Relaxed point defects in K2MgSiO4 (Pca21)

Each is one defect in a periodic cell, named by the atoms that it adds and removes. Nearby atoms may have rearranged, and its site needn't be the most stable one. Unless it was free, the lattice is the bulk crystal's, which may come from another functional.

One interstitial O atom (K16Mg8O33Si8), relaxed in r2SCAN with the lattice free:
65
Lattice="11.0279 0.0676 0.0416 -11.0616 -5.5382 -0.0507 10.9688 0.0415 -15.5726" pbc="T T T"
Si 13.806 -2.467 -15.476
O 9.773 -2.286 -15.114
O 4.2 -3.144 -14.957
O 7.31 -2.984 -14.36
O 12.772 -2.308 -14.215
K 2.727 -5.148 -13.657
K 19.258 -0.212 -13.737
Mg 5.557 -2.718 -13.63
Mg 10.959 -2.682 -13.628
O 10.629 -4.513 -13.065
O 16.289 -0.814 -12.985
O 10.36 -1.541 -12.171
O 5.425 -3.867 -12.072
Si 10.775 -0.031 -11.786
Si 5.579 -5.455 -11.703
K 14.14 -2.276 -11.676
K 8.235 -3.033 -11.645
O 12.416 -0.251 -11.392
O 18.171 -0.247 -11.173
O 1.826 -4.427 -11.069
O -1.036 -5.034 -10.513
O 15.626 -0.304 -10.429
K 11.142 -2.611 -9.77
K 5.659 -2.681 -9.669
Mg 8.346 -0.149 -9.708
Mg 2.953 -5.178 -9.642
O 8.707 -1.829 -8.826
O 3.408 -3.574 -8.654
O 7.78 -4.306 -8.393
O 13.385 -1.013 -8.391
K -0.117 -5.469 -7.844
K 5.4 -5.372 -7.718
Si 8.089 -2.851 -7.707
Si 2.626 -2.512 -7.685
O 1.171 -3.157 -7.271
O 6.669 -2.226 -7.158
O 9.118 -3.025 -6.449
O 3.536 -2.272 -6.343
K 2.599 -5.15 -5.859
Mg -0.105 -2.761 -5.851
K 8.159 -0.202 -5.865
Mg 5.362 -2.617 -5.763
O -5.332 -4.512 -5.228
O 11.251 -0.874 -5.208
O 0.173 -3.921 -4.329
O 5.65 -1.464 -4.234
Si -5.646 -5.428 -3.905
K -2.983 -3.065 -3.897
Si 10.95 0.054 -3.891
K 2.559 -2.383 -3.816
O -7.188 -5.151 -3.418
O 9.394 -0.182 -3.428
O -4.631 -5.031 -2.681
O 11.948 -0.345 -2.648
Mg -8.465 -5.297 -1.975
K -0.166 -2.761 -1.986
Mg 8.136 -0.151 -1.96
K 5.335 -2.641 -1.883
O 7.815 -1.902 -1.187
O 2.24 -3.536 -1.034
O -2.367 -4.449 -0.639
O 3.133 -1.046 -0.575
K -5.513 -5.473 -0.052
Si -2.625 -2.947 -0.051
K 0.086 -0.018 -0.032
